Relaxed structures: Pmc21 AlGaN2(010) [wurtzite (10-10)] on Fm-3m LaN(100)

5 cells of AlGaN2(010) on 6 of LaN(100), with [001] along [001]; the film is strained by +4.0% and +1.0% in the plane and −1.2% along its normal. The learned potential PET-MAD placed the film on the substrate, for up to three pairs of terminations. DFT then relaxed up to 6 Å on each side of the interface, with the rest of the substrate held and the rest of the film rigid, and the same atoms of each slab alone.

The interface (40 Al, 40 Ga, 54 La and 134 N atoms), relaxed in r2SCAN+rVV10:
268
Lattice="3.7406 3.7406 0 -11.2218 11.2218 0 0 0 56" pbc="T T F"
La 0.002 0.002 6.574
La -3.738 3.743 6.574
La 0.002 3.743 6.574
La -7.479 7.484 6.574
La -3.738 7.483 6.574
La -7.479 11.224 6.574
N -1.877 5.598 6.668
N 1.864 5.598 6.668
N -5.617 9.339 6.668
N -1.877 9.339 6.668
N -9.358 13.079 6.668
N -5.617 13.079 6.668
N -0.004 3.743 9.02
N 3.737 3.743 9.02
N -3.744 7.484 9.02
N -0.004 7.484 9.02
N -7.485 11.225 9.02
N -3.744 11.225 9.02
La -1.867 1.871 9.101
La -5.608 5.611 9.101
La -1.867 5.611 9.101
La -9.349 9.352 9.101
La -5.608 9.352 9.101
La -9.349 13.092 9.101
La 0 0 11.695
N -1.87 1.87 11.695
N 1.87 1.87 11.695
La -3.741 3.741 11.695
La 0 3.741 11.695
N -5.611 5.611 11.695
N -1.87 5.611 11.695
La -7.481 7.481 11.695
La -3.741 7.481 11.695
N -9.351 9.351 11.695
N -5.611 9.351 11.695
La -7.481 11.222 11.695
N 0 0 14.34
La -1.87 1.87 14.34
La 1.87 1.87 14.34
N -3.741 3.741 14.34
N 0 3.741 14.34
La -5.611 5.611 14.34
La -1.87 5.611 14.34
N -7.481 7.481 14.34
N -3.741 7.481 14.34
La -9.351 9.351 14.34
La -5.611 9.351 14.34
N -7.481 11.222 14.34
La 0 0 16.985
N -1.87 1.87 16.985
N 1.87 1.87 16.985
La -3.741 3.741 16.985
La 0 3.741 16.985
N -5.611 5.611 16.985
N -1.87 5.611 16.985
La -7.481 7.481 16.985
La -3.741 7.481 16.985
N -9.351 9.351 16.985
N -5.611 9.351 16.985
La -7.481 11.222 16.985
N 0 0 19.63
La -1.87 1.87 19.63
La 1.87 1.87 19.63
N -3.741 3.741 19.63
N 0 3.741 19.63
La -5.611 5.611 19.63
La -1.87 5.611 19.63
N -7.481 7.481 19.63
N -3.741 7.481 19.63
La -9.351 9.351 19.63
La -5.611 9.351 19.63
N -7.481 11.222 19.63
La 0 0 22.275
N -1.87 1.87 22.275
N 1.87 1.87 22.275
La -3.741 3.741 22.275
La 0 3.741 22.275
N -5.611 5.611 22.275
N -1.87 5.611 22.275
La -7.481 7.481 22.275
La -3.741 7.481 22.275
N -9.351 9.351 22.275
N -5.611 9.351 22.275
La -7.481 11.222 22.275
N -0.19 7.329 24.84
N -3.943 11.075 24.831
La 1.881 1.885 24.887
N 3.561 3.564 24.861
N 0.031 3.666 24.891
La -1.837 5.616 24.899
La 1.869 5.573 24.889
La -1.856 9.322 24.924
La -9.36 9.36 24.901
La -5.588 9.377 24.89
N -7.406 11.205 25.003
N -3.656 7.443 25.053
N -1.849 2.138 27.218
N -5.594 6.097 27.215
N -9.17 9.719 27.224
La -0.035 3.671 27.403
La -3.796 7.454 27.479
La -7.485 11.204 27.457
La -7.472 7.509 27.648
La 0.1 7.352 27.823
La -7.431 14.906 27.849
N -5.709 9.321 27.863
N 1.603 1.874 28.009
N -1.823 5.345 27.988
Ga -5.532 9.455 29.841
Ga 1.318 2.567 29.92
Ga -1.182 5.067 29.91
N 2.607 4.021 30.081
N 0.273 6.35 30.103
N -4.162 10.82 30.08
N -1.94 8.487 30.155
N -6.503 13.032 30.152
Ga -3.224 7.213 30.508
Ga -7.778 11.743 30.5
Al -1.852 1.891 30.741
N -0.454 3.294 30.689
Al -6.355 6.372 30.846
N -4.999 7.782 30.873
Al -8.613 8.62 30.854
N -7.204 9.976 30.879
N -2.756 5.47 31.024
Al -0.381 7.847 30.988
N -9.513 12.213 31.034
Al -7.137 14.593 31.002
Al 0.027 3.779 32.553
N 1.404 5.152 32.6
N -0.868 7.362 32.747
Al -4.498 8.289 32.699
N -3.105 9.632 32.664
Al -6.691 10.477 32.701
N -5.348 11.87 32.667
Al -2.203 5.976 32.775
Al -9.001 12.768 32.781
N -7.618 14.104 32.754
N 0.65 2.229 33.533
N -1.523 4.404 33.531
N -3.808 6.699 33.532
N -6.054 8.923 33.545
N -8.278 11.164 33.536
Ga -0.766 0.8 33.569
Ga -2.954 2.988 33.565
Ga -5.234 5.266 33.58
Ga -7.476 7.499 33.564
Ga -9.711 9.74 33.584
Ga 1.138 2.646 35.391
N 2.559 4.071 35.426
Ga -1.107 4.891 35.391
N 0.315 6.315 35.426
Ga -3.351 7.135 35.391
N -1.93 8.559 35.426
Ga -5.595 9.38 35.391
N -4.174 10.804 35.426
Ga -7.84 11.624 35.391
N -6.418 13.048 35.426
Al -1.858 1.896 36.275
N -0.487 3.262 36.304
Al -4.102 4.141 36.275
N -2.732 5.506 36.304
Al -6.347 6.385 36.275
N -4.976 7.75 36.304
Al -8.591 8.629 36.275
N -7.22 9.995 36.304
Al -10.835 10.874 36.275
N -9.465 12.239 36.304
N 1.384 5.132 38.031
N -0.86 7.376 38.031
N -3.104 9.621 38.031
N -5.349 11.865 38.031
N -7.593 14.109 38.031
Al 0.012 3.767 38.06
Al -2.233 6.011 38.06
Al -4.477 8.255 38.06
Al -6.722 10.5 38.06
Al -8.966 12.744 38.06
Ga -0.733 0.775 38.945
N 0.688 2.2 38.909
Ga -2.977 3.019 38.945
N -1.557 4.444 38.909
Ga -5.221 5.264 38.945
N -3.801 6.689 38.909
Ga -7.466 7.508 38.945
N -6.045 8.933 38.909
Ga -9.71 9.752 38.945
N -8.29 11.178 38.909
Ga 1.138 2.646 40.762
N 2.559 4.071 40.797
Ga -1.107 4.891 40.762
N 0.315 6.315 40.797
Ga -3.351 7.135 40.762
N -1.93 8.559 40.797
Ga -5.595 9.38 40.762
N -4.174 10.804 40.797
Ga -7.84 11.624 40.762
N -6.418 13.048 40.797
Al -1.858 1.896 41.646
Al -4.102 4.141 41.646
Al -6.347 6.385 41.646
Al -8.591 8.629 41.646
Al -10.835 10.874 41.646
N -0.487 3.262 41.675
N -2.732 5.506 41.675
N -4.976 7.75 41.675
N -7.22 9.995 41.675
N -9.465 12.239 41.675
Al 0.012 3.767 43.432
N 1.384 5.132 43.402
Al -2.233 6.011 43.432
N -0.86 7.376 43.402
Al -4.477 8.255 43.432
N -3.104 9.621 43.402
Al -6.722 10.5 43.432
N -5.349 11.865 43.402
Al -8.966 12.744 43.432
N -7.593 14.109 43.402
Ga -0.733 0.775 44.316
N 0.688 2.2 44.28
Ga -2.977 3.019 44.316
N -1.557 4.444 44.28
Ga -5.221 5.264 44.316
N -3.801 6.689 44.28
Ga -7.466 7.508 44.316
N -6.045 8.933 44.28
Ga -9.71 9.752 44.316
N -8.29 11.178 44.28
Ga 1.124 2.633 46.141
Ga -1.12 4.878 46.141
Ga -3.365 7.122 46.141
Ga -5.609 9.366 46.141
Ga -7.853 11.611 46.141
N 2.555 4.062 46.172
N 0.31 6.306 46.172
N -1.934 8.551 46.172
N -4.178 10.795 46.172
N -6.423 13.039 46.172
Al -1.846 1.905 46.968
N -0.485 3.269 47.035
Al -4.091 4.149 46.968
N -2.73 5.513 47.035
Al -6.335 6.394 46.968
N -4.974 7.757 47.035
Al -8.579 8.638 46.968
N -7.218 10.002 47.035
Al -10.824 10.883 46.968
N -9.463 12.246 47.035
N 1.377 5.126 48.795
N -0.867 7.37 48.795
N -3.112 9.614 48.795
N -5.356 11.859 48.795
N -7.6 14.103 48.795
Al -0.001 3.75 48.873
Al -2.245 5.994 48.873
Al -4.49 8.239 48.873
Al -6.734 10.483 48.873
Al -8.978 12.727 48.873
Ga -0.605 0.9 49.396
Ga -2.849 3.144 49.396
Ga -5.094 5.388 49.396
Ga -7.338 7.633 49.396
Ga -9.582 9.877 49.396
N 0.675 2.182 49.583
N -1.569 4.426 49.583
N -3.814 6.67 49.583
N -6.058 8.915 49.583
N -8.303 11.159 49.583

The strained slab of Pmc21 AlGaN2(010) [wurtzite (10-10)] alone (40 Al, 40 Ga and 80 N atoms), relaxed in r2SCAN+rVV10:
160
Lattice="3.7406 3.7406 0 -11.2218 11.2218 0 0 0 33.6" pbc="T T F"
N 2.535 4.032 7.074
N 0.291 6.277 7.074
N -1.954 8.521 7.074
N -4.198 10.766 7.074
N -6.442 13.01 7.074
Ga 1.255 2.753 7.249
Ga -0.989 4.997 7.249
Ga -3.233 7.241 7.249
Ga -5.478 9.486 7.249
Ga -7.722 11.73 7.249
Al 1.862 5.604 7.772
Al -0.382 7.848 7.772
Al -2.627 10.093 7.772
Al -4.871 12.337 7.773
Al -7.116 14.581 7.772
N -0.499 3.242 7.855
N -2.744 5.487 7.855
N -4.988 7.731 7.855
N -7.233 9.975 7.855
N -9.477 12.22 7.855
N 1.387 5.13 9.622
N -0.857 7.374 9.621
N -3.101 9.618 9.621
N -5.346 11.863 9.622
N -7.59 14.107 9.622
Al 0.024 3.766 9.678
Al -2.221 6.01 9.678
Al -4.465 8.254 9.678
Al -6.709 10.499 9.678
Al -8.954 12.743 9.678
Ga -0.743 0.755 10.509
N 0.688 2.185 10.483
Ga -2.988 3 10.509
N -1.557 4.429 10.483
Ga -5.232 5.244 10.509
N -3.801 6.674 10.483
Ga -7.476 7.488 10.509
N -6.046 8.918 10.483
Ga -9.72 9.732 10.509
N -8.29 11.163 10.483
Ga 1.138 2.636 12.338
Ga -1.106 4.881 12.338
Ga -3.35 7.125 12.338
Ga -5.595 9.37 12.338
Ga -7.839 11.614 12.338
N 2.56 4.061 12.373
N 0.315 6.305 12.373
N -1.929 8.55 12.373
N -4.173 10.794 12.373
N -6.418 13.038 12.373
Al -1.857 1.886 13.221
Al -4.102 4.131 13.221
Al -6.346 6.375 13.221
Al -8.59 8.62 13.221
Al -10.835 10.864 13.221
N -0.487 3.252 13.251
N -2.731 5.496 13.251
N -4.975 7.741 13.251
N -7.22 9.985 13.251
N -9.464 12.229 13.251
Al 0.012 3.757 15.007
N 1.385 5.122 14.977
Al -2.232 6.001 15.007
N -0.859 7.366 14.977
Al -4.476 8.245 15.007
N -3.104 9.611 14.977
Al -6.721 10.49 15.007
N -5.348 11.855 14.977
Al -8.965 12.734 15.007
N -7.592 14.099 14.977
Ga -0.732 0.765 15.891
N 0.688 2.19 15.856
Ga -2.976 3.009 15.891
N -1.556 4.435 15.856
Ga -5.221 5.254 15.891
N -3.8 6.679 15.856
Ga -7.465 7.498 15.891
N -6.045 8.923 15.856
Ga -9.709 9.742 15.891
N -8.289 11.168 15.856
Ga 1.138 2.636 17.709
N 2.56 4.061 17.744
Ga -1.106 4.881 17.709
N 0.315 6.305 17.744
Ga -3.35 7.125 17.709
N -1.929 8.55 17.744
Ga -5.595 9.37 17.709
N -4.173 10.794 17.744
Ga -7.839 11.614 17.709
N -6.418 13.038 17.744
Al -1.857 1.886 18.592
N -0.487 3.252 18.622
Al -4.102 4.131 18.592
N -2.731 5.496 18.622
Al -6.346 6.375 18.592
N -4.975 7.741 18.622
Al -8.59 8.62 18.592
N -7.22 9.985 18.622
Al -10.835 10.864 18.592
N -9.464 12.229 18.622
N 1.385 5.122 20.349
N -0.859 7.366 20.349
N -3.104 9.611 20.349
N -5.348 11.855 20.349
N -7.592 14.099 20.349
Al 0.012 3.757 20.378
Al -2.232 6.001 20.378
Al -4.476 8.245 20.378
Al -6.721 10.49 20.378
Al -8.965 12.734 20.378
N 0.688 2.19 21.227
N -1.556 4.435 21.227
N -3.8 6.679 21.227
N -6.045 8.923 21.227
N -8.289 11.168 21.227
Ga -0.732 0.765 21.262
Ga -2.976 3.009 21.262
Ga -5.221 5.254 21.262
Ga -7.465 7.498 21.262
Ga -9.709 9.742 21.262
Ga 1.125 2.623 23.087
N 2.555 4.052 23.119
Ga -1.12 4.868 23.087
N 0.311 6.296 23.119
Ga -3.364 7.112 23.087
N -1.933 8.541 23.119
Ga -5.608 9.356 23.087
N -4.178 10.785 23.119
Ga -7.853 11.601 23.087
N -6.422 13.029 23.119
Al -1.846 1.895 23.914
Al -4.09 4.14 23.914
Al -6.334 6.384 23.914
Al -8.579 8.628 23.914
Al -10.823 10.873 23.914
N -0.485 3.259 23.982
N -2.729 5.503 23.982
N -4.973 7.747 23.982
N -7.218 9.992 23.982
N -9.462 12.236 23.982
N 1.378 5.116 25.741
N -0.867 7.36 25.741
N -3.111 9.605 25.741
N -5.356 11.849 25.741
N -7.6 14.093 25.741
Al 0 3.74 25.82
Al -2.245 5.984 25.82
Al -4.489 8.229 25.82
Al -6.733 10.473 25.82
Al -8.978 12.717 25.82
Ga -0.604 0.89 26.343
Ga -2.849 3.134 26.343
Ga -5.093 5.379 26.343
Ga -7.337 7.623 26.343
Ga -9.582 9.867 26.343
N 0.676 2.172 26.53
N -1.569 4.416 26.53
N -3.813 6.66 26.53
N -6.057 8.905 26.53
N -8.302 11.149 26.53
